Relaxed crystal structures

K2Mg[B6O7(OH)6]2·4H2O (P-1), relaxed in r2SCAN:
{"group": "P-1", "cell": {"a": 7.491, "b": 7.769, "c": 10.797, "alpha": 108.09, "beta": 95.47, "gamma": 91.26}, "sites": [["K", "2i", 0.2633, 0.6333, 0.6018], ["Mg", "1a", 0, 0, 0], ["H", "2i", 0.0226, 0.3544, 0.0369], ["H", "2i", 0.1204, 0.0502, 0.6005], ["H", "2i", 0.1199, 0.3048, 0.2677], ["H", "2i", 0.1311, 0.9718, 0.7848], ["H", "2i", 0.1908, 0.2851, 0.765], ["H", "2i", 0.2774, 0.4666, 0.8618], ["H", "2i", 0.2798, 0.1888, 0.1057], ["H", "2i", 0.3048, 0.9679, 0.8745], ["H", "2i", 0.389, 0.4291, 0.059], ["H", "2i", 0.4003, 0.3069, 0.633], ["B", "2i", 0.1156, 0.5679, 0.2961], ["B", "2i", 0.1334, 0.8966, 0.3558], ["B", "2i", 0.1687, 0.6994, 0.1183], ["B", "2i", 0.3344, 0.0156, 0.2066], ["B", "2i", 0.3626, 0.1556, 0.4455], ["B", "2i", 0.4596, 0.7598, 0.0436], ["O", "2i", 0.0259, 0.7498, 0.0373], ["O", "2i", 0.0516, 0.0603, 0.6749], ["O", "2i", 0.0992, 0.4171, 0.3361], ["O", "2i", 0.1151, 0.5521, 0.1657], ["O", "2i", 0.1339, 0.7313, 0.391], ["O", "2i", 0.1798, 0.9205, 0.8542], ["O", "2i", 0.2065, 0.1145, 0.1436], ["O", "2i", 0.2267, 0.8659, 0.232], ["O", "2i", 0.2308, 0.0423, 0.4612], ["O", "2i", 0.2737, 0.3872, 0.7722], ["O", "2i", 0.3244, 0.639, 0.0445], ["O", "2i", 0.4067, 0.2989, 0.036], ["O", "2i", 0.424, 0.1348, 0.3271], ["O", "2i", 0.4417, 0.2973, 0.5485], ["O", "2i", 0.4668, 0.9363, 0.1177]]}

MgAl3SiO6(BO3) (Pnma), relaxed in r2SCAN:
{"group": "Pbnm", "cell": {"a": 10.335, "b": 10.967, "c": 5.762}, "sites": [["Al", "4a", 0, 0, 0], ["Al", "4b", 0.5, 0, 0], ["Al", "4c", 0.2261, 0.4476, 0.25], ["Mg", "4c", 0.0924, 0.2186, 0.25], ["Si", "4c", 0.4338, 0.2632, 0.25], ["B", "4c", 0.2511, 0.0005, 0.75], ["O", "4c", 0.2752, 0.2877, 0.25], ["O", "4c", 0.1187, 0.0223, 0.25], ["O", "4c", 0.1211, 0.9968, 0.75], ["O", "4c", 0.4743, 0.1197, 0.25], ["O", "4c", 0.0468, 0.3995, 0.25], ["O", "8d", 0.9926, 0.1709, 0.9777], ["O", "8d", 0.1807, 0.5013, 0.9548]]}
